Relaxed structures: Pbam PbZrO3(001) on F-43m InP(100)

1 cell of PbZrO3(001) on 4 of InP(100), with [100] along [001]; the film is strained by +0.1% and −0.3% in the plane and +0.3% along its normal. The learned potential PET-MAD placed the film on the substrate, for up to three pairs of terminations. DFT then relaxed up to 6 Å on each side of the interface, with the rest of the substrate held and the rest of the film rigid, and the same atoms of each slab alone.

The interface (32 In, 72 O, 32 P, 24 Pb and 24 Zr atoms), relaxed in r2SCAN+rVV10:
184
Lattice="4.162 4.162 0 -8.3241 8.3241 0 0 0 60.48" pbc="T T F"
In -0.001 0.005 7.028
In -4.163 4.167 7.028
P 0.001 2.387 7.235
P 0.001 5.946 7.233
P -4.161 6.549 7.235
P -4.161 10.108 7.233
In -2.08 6.242 8.788
In 2.078 6.243 8.789
In -6.242 10.404 8.788
In -2.084 10.405 8.789
P -2.088 4.161 10.276
P 2.088 4.16 10.277
P -6.25 8.323 10.276
P -2.074 8.322 10.277
In 0 0 11.74
In -4.162 4.162 11.74
In 0 4.162 11.74
In -4.162 8.324 11.74
P 0 2.081 13.211
P -4.162 6.243 13.211
P 0 6.243 13.211
P -4.162 10.405 13.211
In -2.081 2.081 14.683
In 2.081 2.081 14.683
In -6.243 6.243 14.683
In -2.081 6.243 14.683
P -2.081 4.162 16.154
P 2.081 4.162 16.154
P -6.243 8.324 16.154
P -2.081 8.324 16.154
In 0 0 17.626
In -4.162 4.162 17.626
In 0 4.162 17.626
In -4.162 8.324 17.626
P 0 2.081 19.098
P -4.162 6.243 19.098
P 0 6.243 19.098
P -4.162 10.405 19.098
In -2.081 2.081 20.569
In 2.081 2.081 20.569
In -6.243 6.243 20.569
In -2.081 6.243 20.569
P -2.081 4.162 22.041
P 2.081 4.162 22.041
P -6.243 8.324 22.041
P -2.081 8.324 22.041
In 0 0 23.512
In -4.162 4.162 23.512
In 0 4.162 23.512
In -4.162 8.324 23.512
P -0.006 2.095 24.983
P 0.007 6.229 24.98
P -4.169 6.259 24.982
P -4.154 10.391 24.983
In -2.081 6.242 26.447
In -6.241 10.405 26.449
In -6.241 6.244 26.478
In 2.08 6.243 26.477
P 2.397 4.146 27.976
P -2.389 4.179 27.969
P -6.553 8.339 27.982
P -1.772 8.31 27.972
In 0.004 4.149 28.436
In -4.163 8.347 28.455
O 0.008 4.177 30.552
O -4.146 8.516 30.566
O -2.094 2.126 30.782
O -6.032 6.294 30.849
Zr -2.094 4.177 30.928
Zr 2.143 4.298 30.937
Zr -6.315 8.312 30.937
Zr -2.036 8.391 30.921
O -2.152 6.289 31.073
O 2.061 2.119 31.216
O -4.156 12.476 31.211
O -4.153 4.154 31.283
Pb -4.141 6.24 32.728
Pb -4.38 10.331 32.83
Pb 0.213 2.263 32.886
O -1.758 4.035 32.89
O 1.686 4.35 32.901
Pb -0.02 6.408 32.919
O -5.837 8.235 32.9
O -2.406 8.503 32.885
O -4.156 4.214 34.514
O 2.104 2.13 34.552
O 0.005 0.075 34.737
O -2.013 6.292 34.795
Zr -2.076 4.239 34.946
Zr -2.09 8.363 34.943
Zr 2.121 4.231 34.96
Zr -6.266 8.344 34.96
O -0.035 3.976 35.235
O -6.065 6.32 35.212
O 1.848 6.256 35.176
O -4.123 8.545 35.267
Pb 0.137 2.354 37.002
O 2.121 3.762 37
O -2.536 4.242 37
Pb -4.367 6.144 36.999
Pb 0.206 6.429 37.002
O -1.627 8.337 37
O -6.287 8.826 37
Pb -4.292 10.224 36.999
O -0.032 3.99 38.796
O -6.024 6.324 38.797
O 1.859 6.258 38.802
O -4.13 8.594 38.794
Zr -2.049 4.247 39.057
Zr 2.126 4.241 39.057
Zr -6.286 8.341 39.059
Zr -2.113 8.335 39.058
O 0 0.043 39.241
O -2.081 6.292 39.226
O 2.076 2.129 39.44
O -4.162 4.212 39.439
Pb 0.222 2.322 41.109
O -1.929 3.861 41.108
O 1.704 4.362 41.108
Pb -4.331 6.059 41.109
Pb 0.176 6.511 41.11
O -5.866 8.224 41.108
O -2.236 8.725 41.108
Pb -4.385 10.26 41.107
O 2.08 2.13 42.776
O -4.162 4.215 42.778
O 0 0.045 42.975
O -2.081 6.291 42.989
Zr -2.048 4.247 43.159
Zr 2.126 4.242 43.158
Zr -6.287 8.341 43.158
Zr -2.112 8.334 43.159
O -0.032 3.992 43.42
O -6.028 6.324 43.418
O 1.859 6.258 43.414
O -4.129 8.588 43.424
Pb 0.137 2.354 45.218
O 2.121 3.762 45.215
O -2.536 4.242 45.216
Pb -4.367 6.144 45.215
Pb 0.206 6.429 45.218
O -1.627 8.337 45.216
O -6.287 8.826 45.216
Pb -4.292 10.224 45.215
O -0.032 3.99 47.012
O -6.024 6.324 47.013
O 1.859 6.258 47.018
O -4.13 8.594 47.01
Zr -2.049 4.247 47.273
Zr 2.126 4.241 47.273
Zr -6.286 8.341 47.275
Zr -2.113 8.335 47.274
O -2.081 6.292 47.442
O 0 0.043 47.457
O 2.076 2.129 47.656
O -4.162 4.212 47.654
Pb 0.232 2.314 49.313
O -1.912 3.856 49.325
O 1.719 4.381 49.325
Pb -4.345 6.054 49.312
Pb 0.182 6.523 49.312
O -5.878 8.203 49.325
O -2.252 8.73 49.325
Pb -4.401 10.268 49.312
O 2.081 2.128 50.849
O -4.164 4.212 50.852
O 0 0.044 51.31
O -2.081 6.292 51.322
Zr -2.062 4.225 51.389
Zr 2.095 4.231 51.388
Zr -6.261 8.352 51.389
Zr -2.104 8.361 51.391
O -0.059 3.802 51.679
O 1.672 6.233 51.674
O -5.835 6.349 51.677
O -4.105 8.782 51.682
O 2.171 3.544 53.355
O -2.748 4.294 53.356
O -1.419 8.283 53.358
O -6.34 9.035 53.357
Pb 0.319 2.301 53.495
Pb -4.326 5.968 53.492
Pb 0.159 6.611 53.486
Pb -4.489 10.284 53.496

The strained slab of Pbam PbZrO3(001) alone (72 O, 24 Pb and 24 Zr atoms), relaxed in r2SCAN+rVV10:
120
Lattice="4.162 4.162 0 -8.3241 8.3241 0 0 0 36" pbc="T T F"
O -2.103 2.147 6.521
O 0.017 4.189 6.519
O -6.07 6.253 6.719
O -4.2 8.546 6.715
Zr -1.937 4.133 6.906
Zr 2.002 4.354 6.908
O -2.247 6.252 6.857
Zr -6.293 8.304 6.922
Zr -2.151 8.322 6.92
O -4.202 12.369 6.862
O 2.01 2.115 7.142
O -0.016 8.3 7.141
Pb -4.196 6.122 8.461
Pb -4.332 10.421 8.463
O -1.869 3.948 8.857
O 1.811 4.425 8.858
O -6.13 8.169 8.853
O -2.287 8.479 8.852
Pb 0.279 2.195 8.967
Pb 0.066 6.568 8.965
O 2.123 2.147 10.502
O -4.147 4.253 10.503
O 0.013 0.197 10.796
O -1.935 6.305 10.811
Zr 2.153 4.234 10.943
Zr -2.059 4.278 10.94
Zr -6.238 8.346 10.94
Zr -2.107 8.381 10.936
O -0.029 3.935 11.147
O 1.799 6.264 11.142
O -6.114 6.324 11.239
O -4.13 8.5 11.244
Pb 0.141 2.359 12.98
O 2.125 3.768 12.977
O -2.533 4.247 12.977
Pb -4.363 6.149 12.976
Pb 0.209 6.435 12.98
O -1.623 8.342 12.978
O -6.284 8.832 12.978
Pb -4.288 10.23 12.976
O -0.028 3.996 14.773
O -6.021 6.33 14.774
O 1.863 6.264 14.779
O -4.126 8.6 14.772
Zr 2.13 4.247 15.035
Zr -2.045 4.253 15.035
Zr -6.282 8.347 15.036
Zr -2.109 8.34 15.036
O 0.004 0.049 15.219
O -2.078 6.297 15.203
O 2.08 2.135 15.418
O -4.158 4.218 15.416
Pb 0.226 2.328 17.087
O -1.925 3.866 17.085
O 1.707 4.367 17.086
Pb -4.327 6.065 17.087
Pb 0.18 6.516 17.087
O -5.862 8.229 17.086
O -2.232 8.73 17.085
Pb -4.381 10.266 17.085
O 2.084 2.136 18.754
O -4.159 4.22 18.756
O 0.004 0.051 18.952
O -2.077 6.297 18.966
Zr 2.129 4.247 19.136
Zr -2.045 4.252 19.136
Zr -6.283 8.347 19.136
Zr -2.109 8.34 19.137
O -0.028 3.998 19.398
O -6.024 6.33 19.395
O 1.862 6.264 19.391
O -4.126 8.594 19.402
Pb 0.141 2.359 21.196
O 2.125 3.768 21.193
O -2.533 4.247 21.193
Pb -4.363 6.149 21.192
Pb 0.209 6.435 21.196
O -1.623 8.342 21.194
O -6.284 8.832 21.194
Pb -4.288 10.23 21.192
O -0.028 3.996 22.989
O -6.021 6.33 22.99
O 1.863 6.264 22.995
O -4.126 8.6 22.988
Zr 2.13 4.247 23.251
Zr -2.045 4.253 23.25
Zr -6.282 8.347 23.252
Zr -2.109 8.34 23.252
O 0.004 0.049 23.435
O -2.078 6.297 23.419
O 2.08 2.135 23.634
O -4.158 4.218 23.632
Pb 0.235 2.32 25.291
O -1.908 3.861 25.303
O 1.723 4.386 25.303
Pb -4.341 6.06 25.29
Pb 0.185 6.528 25.289
O -5.875 8.208 25.303
O -2.249 8.736 25.303
Pb -4.398 10.273 25.29
O 2.084 2.133 26.827
O -4.16 4.218 26.829
O 0.003 0.049 27.288
O -2.078 6.298 27.299
Zr -2.058 4.231 27.367
Zr 2.099 4.237 27.366
Zr -6.257 8.358 27.367
Zr -2.1 8.366 27.369
O -0.055 3.808 27.656
O 1.676 6.238 27.652
O -5.832 6.354 27.655
O -4.102 8.788 27.66
O 2.175 3.55 29.332
O -2.744 4.299 29.334
O -1.415 8.289 29.336
O -6.336 9.04 29.334
Pb 0.322 2.307 29.472
Pb -4.322 5.973 29.47
Pb 0.162 6.616 29.463
Pb -4.485 10.29 29.474

The interface (32 In, 72 O, 32 P, 24 Pb and 24 Zr atoms), relaxed in r2SCAN+rVV10:
184
Lattice="4.162 4.162 0 -8.3241 8.3241 0 0 0 60.48" pbc="T T F"
In -0.001 0.005 7.055
In -4.163 4.167 7.055
P 0.001 2.387 7.262
P 0.001 5.946 7.26
P -4.161 6.549 7.262
P -4.161 10.108 7.26
In -2.08 6.242 8.815
In 2.078 6.243 8.816
In -6.242 10.404 8.815
In -2.084 10.405 8.816
P -2.088 4.161 10.303
P 2.088 4.16 10.303
P -6.25 8.323 10.303
P -2.074 8.322 10.303
In 0 0 11.767
In -4.162 4.162 11.767
In 0 4.162 11.767
In -4.162 8.324 11.767
P 0 2.081 13.238
P -4.162 6.243 13.238
P 0 6.243 13.238
P -4.162 10.405 13.238
In -2.081 2.081 14.71
In 2.081 2.081 14.71
In -6.243 6.243 14.71
In -2.081 6.243 14.71
P -2.081 4.162 16.181
P 2.081 4.162 16.181
P -6.243 8.324 16.181
P -2.081 8.324 16.181
In 0 0 17.653
In -4.162 4.162 17.653
In 0 4.162 17.653
In -4.162 8.324 17.653
P 0 2.081 19.124
P -4.162 6.243 19.124
P 0 6.243 19.124
P -4.162 10.405 19.124
In -2.081 2.081 20.596
In 2.081 2.081 20.596
In -6.243 6.243 20.596
In -2.081 6.243 20.596
P -2.081 4.162 22.067
P 2.081 4.162 22.067
P -6.243 8.324 22.067
P -2.081 8.324 22.067
In 0 0 23.539
In -4.162 4.162 23.539
In 0 4.162 23.539
In -4.162 8.324 23.539
P -0.005 2.096 25.009
P 0.007 6.228 25.009
P -4.174 6.257 25.009
P -4.149 10.392 25.008
In -2.08 2.082 26.503
In -6.242 6.243 26.514
In -2.085 6.242 26.47
In -6.236 10.405 26.471
P 2.398 4.147 28.001
P -2.392 4.179 28.003
P -6.548 8.348 28.002
P -1.772 8.3 28.001
In 0.003 4.166 28.456
In -4.16 8.324 28.49
O 0.008 4.203 30.569
O -4.152 8.374 30.621
O -6.187 6.266 30.728
O -2.047 2.1 30.845
Zr -2.115 4.123 30.96
Zr 2.129 4.239 30.957
Zr -6.281 8.293 30.954
Zr -2.034 8.401 30.953
O 2.01 2.078 31.19
O -2.023 6.286 31.198
O -4.13 4.242 31.274
O -4.177 12.406 31.266
Pb 0.219 2.184 32.865
O -1.639 4.102 32.923
O 1.657 4.257 32.921
Pb -4.173 6.139 32.857
Pb -0.216 6.184 32.864
O -6.058 8.019 32.928
O -2.255 8.68 32.927
Pb -4.158 10.55 32.888
O 1.909 2.077 34.706
O -4.132 4.383 34.672
O -1.897 6.289 34.701
O -4.183 12.304 34.673
Zr -2.113 4.143 34.983
Zr 2.119 4.227 34.983
Zr -2.113 8.318 34.987
Zr -6.199 8.37 34.988
O -2.072 2.103 35.183
O -4.157 8.347 35.207
O 0.006 4.186 35.359
O -6.242 6.265 35.36
Pb 0.182 2.322 37.029
O 2.239 3.834 37.028
O -2.23 4.536 37.028
Pb -0.163 6.033 37.029
Pb -4.379 6.072 37.027
O -1.698 8.197 37.028
O -6.615 8.497 37.028
Pb -3.934 10.62 37.029
O 0.006 4.188 38.698
O -6.238 6.265 38.696
O -2.075 2.103 38.909
O -4.156 8.343 38.895
Zr -2.107 4.146 39.079
Zr 2.12 4.22 39.078
Zr -2.119 8.315 39.078
Zr -6.193 8.377 39.078
O 1.864 2.07 39.334
O -4.124 4.4 39.344
O -1.86 6.298 39.337
O -4.188 12.29 39.34
Pb 0.211 2.241 41.138
O -1.621 4.148 41.136
O 1.632 4.215 41.136
Pb -4.286 6.036 41.135
Pb -0.199 6.117 41.135
O -6.197 7.898 41.135
O -2.12 8.8 41.136
Pb -4.019 10.651 41.138
O 1.865 2.07 42.938
O -4.124 4.406 42.93
O -1.856 6.298 42.933
O -4.188 12.288 42.932
Zr -2.107 4.146 43.194
Zr 2.119 4.221 43.193
Zr -2.118 8.315 43.195
Zr -6.192 8.377 43.193
O -2.076 2.103 43.362
O -4.156 8.341 43.377
O 0.006 4.186 43.574
O -6.242 6.265 43.576
Pb 0.182 2.322 45.245
O 2.239 3.834 45.243
O -2.23 4.536 45.243
Pb -0.163 6.033 45.245
Pb -4.379 6.072 45.243
O -1.698 8.197 45.244
O -6.615 8.497 45.244
Pb -3.934 10.62 45.245
O 0.006 4.188 46.914
O -6.238 6.265 46.912
O -2.075 2.103 47.124
O -4.156 8.343 47.11
Zr -2.107 4.146 47.295
Zr 2.12 4.22 47.294
Zr -2.119 8.315 47.294
Zr -6.193 8.377 47.294
O 1.864 2.07 47.549
O -4.124 4.4 47.56
O -1.86 6.298 47.553
O -4.188 12.29 47.556
Pb 0.226 2.241 49.343
Pb -4.3 6.043 49.336
Pb -0.209 6.119 49.334
Pb -4.012 10.649 49.347
O -1.64 4.194 49.359
O 1.644 4.182 49.354
O -6.24 7.906 49.353
O -2.069 8.78 49.357
O 1.711 2.022 51.179
O -4.076 4.609 51.212
O -1.637 6.341 51.23
O -4.232 12.111 51.209
Zr -2.067 4.119 51.44
Zr 2.074 4.235 51.434
Zr -6.174 8.342 51.435
Zr -2.13 8.358 51.441
O 2.05 6.26 51.589
O -4.151 8.327 51.595
O 0.005 4.138 51.794
O -6.251 6.265 51.792
O 2.288 3.629 53.407
O -2.28 4.725 53.41
Pb -4.314 5.796 53.445
Pb -0.465 6.108 53.431
O -1.529 8.149 53.414
O -6.782 8.563 53.405
Pb -3.984 10.903 53.448
Pb 0.475 2.273 53.468

The strained slab of Pbam PbZrO3(001) alone (72 O, 24 Pb and 24 Zr atoms), relaxed in r2SCAN+rVV10:
120
Lattice="4.162 4.162 0 -8.3241 8.3241 0 0 0 36" pbc="T T F"
O 0.009 4.186 6.539
O -6.231 6.266 6.544
O -2.07 2.103 6.692
O -4.152 8.349 6.69
Zr -1.976 4.109 6.974
Zr 1.996 4.26 6.972
Zr -6.157 8.254 6.974
Zr -2.149 8.441 6.976
O 2.02 2.068 7.155
O -4.116 4.252 7.16
O -2.002 6.302 7.158
O -4.188 12.438 7.156
Pb 0.218 2.044 8.778
Pb -4.095 6.056 8.78
Pb -0.199 6.327 8.778
Pb -4.21 10.639 8.779
O -1.692 4.046 8.904
O 1.714 4.319 8.903
O -6.099 7.974 8.906
O -2.209 8.725 8.907
O -4.125 4.345 10.64
O -1.914 6.293 10.644
O -4.181 12.348 10.642
O 1.928 2.077 10.65
Zr -2.092 4.141 10.975
Zr 2.112 4.229 10.973
Zr -2.118 8.325 10.979
Zr -6.188 8.369 10.978
O -2.069 2.104 11.206
O -4.153 8.345 11.21
O 0.01 4.188 11.343
O -6.238 6.267 11.345
Pb 0.186 2.324 13.014
O 2.243 3.836 13.012
O -2.226 4.538 13.012
Pb -0.159 6.035 13.013
Pb -4.375 6.073 13.011
O -1.694 8.199 13.012
O -6.61 8.499 13.012
Pb -3.93 10.621 13.013
O 0.01 4.19 14.682
O -6.233 6.267 14.681
O -2.071 2.105 14.893
O -4.152 8.345 14.879
Zr -2.102 4.147 15.063
Zr 2.124 4.222 15.063
Zr -2.115 8.317 15.062
Zr -6.188 8.379 15.063
O 1.869 2.071 15.318
O -4.119 4.402 15.328
O -1.856 6.3 15.322
O -4.184 12.292 15.325
Pb 0.216 2.243 17.122
O -1.617 4.15 17.12
O 1.636 4.217 17.12
Pb -4.281 6.038 17.119
Pb -0.194 6.119 17.119
O -6.193 7.9 17.12
O -2.115 8.802 17.12
Pb -4.015 10.653 17.122
O 1.869 2.072 18.922
O -4.12 4.407 18.915
O -1.852 6.3 18.917
O -4.184 12.29 18.916
Zr -2.103 4.148 19.178
Zr 2.123 4.223 19.177
Zr -2.113 8.317 19.179
Zr -6.188 8.379 19.178
O -2.071 2.105 19.346
O -4.152 8.342 19.362
O 0.01 4.188 19.559
O -6.238 6.267 19.56
Pb 0.186 2.324 21.23
O 2.243 3.836 21.228
O -2.226 4.538 21.228
Pb -0.159 6.035 21.229
Pb -4.375 6.073 21.227
O -1.694 8.199 21.228
O -6.61 8.499 21.228
Pb -3.93 10.621 21.229
O 0.01 4.19 22.898
O -6.233 6.267 22.897
O -2.071 2.105 23.109
O -4.152 8.345 23.095
Zr -2.102 4.147 23.279
Zr 2.124 4.222 23.279
Zr -2.115 8.317 23.278
Zr -6.188 8.379 23.279
O 1.869 2.071 23.534
O -4.119 4.402 23.544
O -1.856 6.3 23.538
O -4.184 12.292 23.541
Pb 0.231 2.243 25.327
O -1.635 4.195 25.343
O 1.648 4.184 25.338
Pb -4.296 6.045 25.32
Pb -0.205 6.121 25.318
O -6.235 7.908 25.338
O -2.065 8.782 25.341
Pb -4.008 10.651 25.332
O 1.715 2.024 27.164
O -4.071 4.611 27.197
O -1.632 6.343 27.215
O -4.228 12.113 27.194
Zr -2.062 4.121 27.424
Zr 2.079 4.237 27.418
Zr -6.169 8.344 27.419
Zr -2.126 8.36 27.426
O 2.054 6.261 27.573
O -4.146 8.329 27.58
O 0.009 4.139 27.778
O -6.247 6.266 27.776
O 2.293 3.631 29.392
O -2.275 4.727 29.394
Pb -4.31 5.798 29.43
Pb -0.46 6.11 29.416
O -1.525 8.151 29.398
O -6.778 8.565 29.389
Pb -3.979 10.905 29.433
Pb 0.48 2.275 29.453

The interface (32 In, 72 O, 32 P, 24 Pb and 24 Zr atoms), relaxed in r2SCAN+rVV10:
184
Lattice="4.162 4.162 0 -8.3241 8.3241 0 0 0 60.48" pbc="T T F"
In -0.001 0.005 6.951
In -4.163 4.167 6.951
P 0.001 2.387 7.158
P 0.001 5.946 7.156
P -4.161 6.549 7.158
P -4.161 10.108 7.156
In -2.08 6.242 8.711
In 2.078 6.243 8.712
In -6.242 10.404 8.711
In -2.084 10.405 8.712
P -2.088 4.161 10.199
P 2.088 4.16 10.2
P -6.25 8.323 10.199
P -2.074 8.322 10.2
In 0 0 11.663
In -4.162 4.162 11.663
In 0 4.162 11.663
In -4.162 8.324 11.663
P 0 2.081 13.135
P -4.162 6.243 13.135
P 0 6.243 13.135
P -4.162 10.405 13.135
In -2.081 2.081 14.606
In 2.081 2.081 14.606
In -6.243 6.243 14.606
In -2.081 6.243 14.606
P -2.081 4.162 16.078
P 2.081 4.162 16.078
P -6.243 8.324 16.078
P -2.081 8.324 16.078
In 0 0 17.549
In -4.162 4.162 17.549
In 0 4.162 17.549
In -4.162 8.324 17.549
P 0 2.081 19.021
P -4.162 6.243 19.021
P 0 6.243 19.021
P -4.162 10.405 19.021
In -2.081 2.081 20.492
In 2.081 2.081 20.492
In -6.243 6.243 20.492
In -2.081 6.243 20.492
P -2.081 4.162 21.963
P 2.081 4.162 21.963
P -6.243 8.324 21.963
P -2.081 8.324 21.963
In 0 0 23.435
In -4.162 4.162 23.435
In 0 4.162 23.435
In -4.162 8.324 23.435
P 0.005 2.087 24.906
P 0.008 6.234 24.895
P -4.176 6.252 24.9
P -4.173 10.401 24.913
In -2.083 6.2 26.348
In -2.079 2.082 26.383
In 2.075 2.106 26.4
In -2.092 10.407 26.378
P -1.78 8.292 27.846
P -2.344 4.158 27.949
P 2.379 4.185 27.93
P -6.493 8.338 27.978
In -4.12 8.296 28.536
In 0.025 4.144 28.561
Pb 1.745 1.785 30.625
Pb -1.922 6.613 30.648
Pb -1.931 2.151 30.695
O -0.04 3.584 30.67
O -3.708 8.302 30.683
Pb -2.133 10.181 30.801
O -0.178 0.702 30.863
O -0.664 8.427 30.874
O -2.169 3.781 32.538
O -0.39 6.195 32.514
O -6.261 8.593 32.457
O -3.891 10.447 32.512
Zr 4.059 4.135 32.765
Zr -4.157 4.19 32.783
Zr -0.054 4.185 32.759
O -4.251 6.264 32.82
Zr -4.254 8.334 32.784
O 2.001 4.22 32.863
O -2.158 8.331 33.211
O -0.024 2.101 33.266
Pb -1.922 2.262 34.816
O -0.407 4.351 34.816
Pb -1.937 6.493 34.823
O 0.064 7.944 34.84
O -8.014 8.185 34.834
O -4.405 8.682 34.819
Pb -2.336 10.192 34.836
Pb 1.757 1.922 34.855
O -0.07 2.094 36.496
O -2.155 8.336 36.495
O 2.007 4.175 36.707
O -4.239 6.256 36.693
Zr 4.05 4.144 36.877
Zr -4.205 4.22 36.877
Zr -0.038 4.208 36.877
Zr -4.267 8.293 36.876
O -2.188 3.953 37.132
O -0.292 6.224 37.139
O -6.284 8.552 37.136
O -4.02 10.451 37.142
O -0.11 0.467 38.934
Pb 1.859 1.889 38.933
Pb -2.017 2.299 38.936
O -0.043 3.72 38.934
Pb -1.931 6.393 38.936
O -3.782 8.293 38.934
O -0.522 8.377 38.934
Pb -2.384 10.289 38.933
O -2.188 3.953 40.736
O -0.294 6.224 40.73
O -6.284 8.556 40.731
O -4.014 10.45 40.729
Zr 4.05 4.143 40.992
Zr -4.205 4.22 40.992
Zr -0.037 4.207 40.991
Zr -4.267 8.294 40.993
O 2.007 4.175 41.16
O -4.242 6.256 41.176
O -0.072 2.094 41.373
O -2.155 8.332 41.374
Pb 1.775 1.925 43.043
Pb -1.936 2.27 43.044
O -0.424 4.327 43.042
Pb -1.962 6.478 43.043
O 0.077 7.96 43.042
O -8.046 8.182 43.042
O -4.385 8.714 43.042
Pb -2.349 10.195 43.041
O -0.07 2.094 44.712
O -2.155 8.336 44.711
O 2.007 4.175 44.923
O -4.239 6.256 44.909
Zr 4.05 4.144 45.093
Zr -4.205 4.22 45.093
Zr -0.038 4.208 45.093
Zr -4.267 8.293 45.092
O -2.188 3.953 45.348
O -0.292 6.224 45.355
O -6.284 8.552 45.352
O -4.02 10.451 45.358
Pb 1.859 1.889 47.149
O -0.043 3.72 47.15
O -0.522 8.377 47.15
Pb -2.384 10.289 47.149
O -0.11 0.467 47.15
Pb -2.017 2.299 47.152
Pb -1.931 6.393 47.152
O -3.782 8.293 47.15
O -0.294 6.224 48.946
O -6.284 8.556 48.947
O -4.014 10.45 48.945
O -2.188 3.953 48.952
Zr 4.06 4.145 49.2
Zr -4.203 4.205 49.196
Zr -0.045 4.204 49.2
Zr -4.267 8.306 49.196
O 2.007 4.174 49.324
O -4.238 6.256 49.348
O -0.074 2.094 49.674
O -2.155 8.335 49.674
O -0.268 4.404 51.275
O 0.149 8.13 51.274
O -4.459 8.55 51.273
O -4.044 12.27 51.276
Pb -1.902 2.131 51.416
Pb 1.747 2.05 51.419
Pb -2.116 6.511 51.407
Pb -2.196 10.155 51.401
O -0.076 2.096 52.935
O -2.156 8.339 52.931
Zr -4.094 4.164 53.213
O 2.006 4.175 53.246
Zr -0.085 4.32 53.217
O -4.241 6.258 53.241
Zr -4.38 8.347 53.212
Zr -4.227 12.351 53.218
O -2.116 4.056 53.515
O -0.193 6.298 53.526
O -6.361 8.461 53.511
O -4.118 10.377 53.528

The strained slab of Pbam PbZrO3(001) alone (72 O, 24 Pb and 24 Zr atoms), relaxed in r2SCAN+rVV10:
120
Lattice="4.162 4.162 0 -8.3241 8.3241 0 0 0 36" pbc="T T F"
Pb 1.685 1.949 6.595
Pb -1.836 2.235 6.597
Pb -2.014 6.575 6.598
Pb -2.297 10.097 6.597
O -0.153 0.675 6.709
O 0.003 3.51 6.709
O -3.573 8.259 6.709
O -0.737 8.413 6.709
O -2.217 3.741 8.4
O -0.506 6.192 8.399
O -6.255 8.766 8.398
O -3.805 10.48 8.399
Zr -0.063 4.19 8.668
O 2.007 4.176 8.717
Zr 4.077 4.159 8.669
O -4.234 6.256 8.715
Zr -4.253 8.327 8.668
Zr -0.057 8.348 8.668
O -0.072 2.093 9.185
O -2.154 8.337 9.183
O -0.441 4.333 10.732
O 0.086 7.964 10.731
O -8.03 8.175 10.732
O -4.394 8.708 10.732
Pb 1.774 1.906 10.756
Pb -1.924 2.283 10.755
Pb -1.964 6.49 10.752
Pb -2.344 10.184 10.753
O -0.069 2.093 12.404
O -2.154 8.336 12.403
O 2.008 4.175 12.615
O -4.238 6.256 12.601
Zr 4.051 4.143 12.785
Zr -4.204 4.219 12.785
Zr -0.037 4.207 12.785
Zr -4.266 8.293 12.784
O -2.187 3.952 13.04
O -0.291 6.223 13.047
O -6.283 8.552 13.044
O -4.019 10.45 13.05
O -0.109 0.466 14.842
Pb 1.86 1.889 14.841
Pb -2.016 2.299 14.844
O -0.042 3.719 14.842
Pb -1.93 6.393 14.845
O -3.781 8.292 14.842
O -0.521 8.376 14.842
Pb -2.383 10.288 14.841
O -2.187 3.952 16.644
O -0.293 6.223 16.638
O -6.283 8.555 16.639
O -4.013 10.45 16.637
Zr 4.051 4.143 16.901
Zr -4.204 4.219 16.9
Zr -0.036 4.207 16.899
Zr -4.266 8.294 16.901
O 2.008 4.174 17.068
O -4.24 6.256 17.084
O -0.071 2.093 17.281
O -2.154 8.331 17.283
O -0.423 4.326 18.95
O -8.045 8.181 18.95
Pb -2.348 10.194 18.949
Pb 1.776 1.924 18.951
Pb -1.935 2.269 18.952
Pb -1.961 6.477 18.951
O 0.078 7.959 18.95
O -4.384 8.713 18.95
O -0.069 2.093 20.62
O -2.154 8.336 20.619
O 2.008 4.175 20.831
O -4.238 6.256 20.817
Zr 4.051 4.143 21.001
Zr -4.204 4.219 21.001
Zr -0.037 4.207 21.001
Zr -4.266 8.293 21
O -2.187 3.952 21.256
O -0.291 6.223 21.263
O -6.283 8.552 21.26
O -4.019 10.45 21.266
O -0.109 0.466 23.058
Pb 1.86 1.889 23.057
Pb -2.016 2.299 23.06
O -0.042 3.719 23.058
Pb -1.93 6.393 23.06
O -3.781 8.292 23.058
O -0.521 8.376 23.058
Pb -2.383 10.288 23.057
O -2.187 3.952 24.86
O -0.293 6.223 24.854
O -6.283 8.555 24.855
O -4.013 10.45 24.853
Zr 4.061 4.145 25.109
Zr -4.202 4.204 25.104
Zr -0.044 4.203 25.109
Zr -4.266 8.305 25.105
O 2.008 4.174 25.232
O -4.237 6.256 25.256
O -0.073 2.093 25.582
O -2.154 8.335 25.582
O -0.267 4.403 27.183
O 0.15 8.13 27.182
O -4.458 8.549 27.181
O -4.043 12.27 27.184
Pb 1.748 2.05 27.327
Pb -1.901 2.131 27.325
Pb -2.115 6.51 27.315
Pb -2.195 10.154 27.309
O -0.075 2.095 28.843
O -2.155 8.339 28.839
Zr -4.093 4.164 29.121
Zr -0.084 4.319 29.125
O -4.24 6.258 29.149
Zr -4.378 8.347 29.12
Zr -4.226 12.35 29.126
O 2.006 4.175 29.154
O -2.115 4.055 29.423
O -0.192 6.297 29.434
O -6.36 8.461 29.419
O -4.117 10.376 29.436
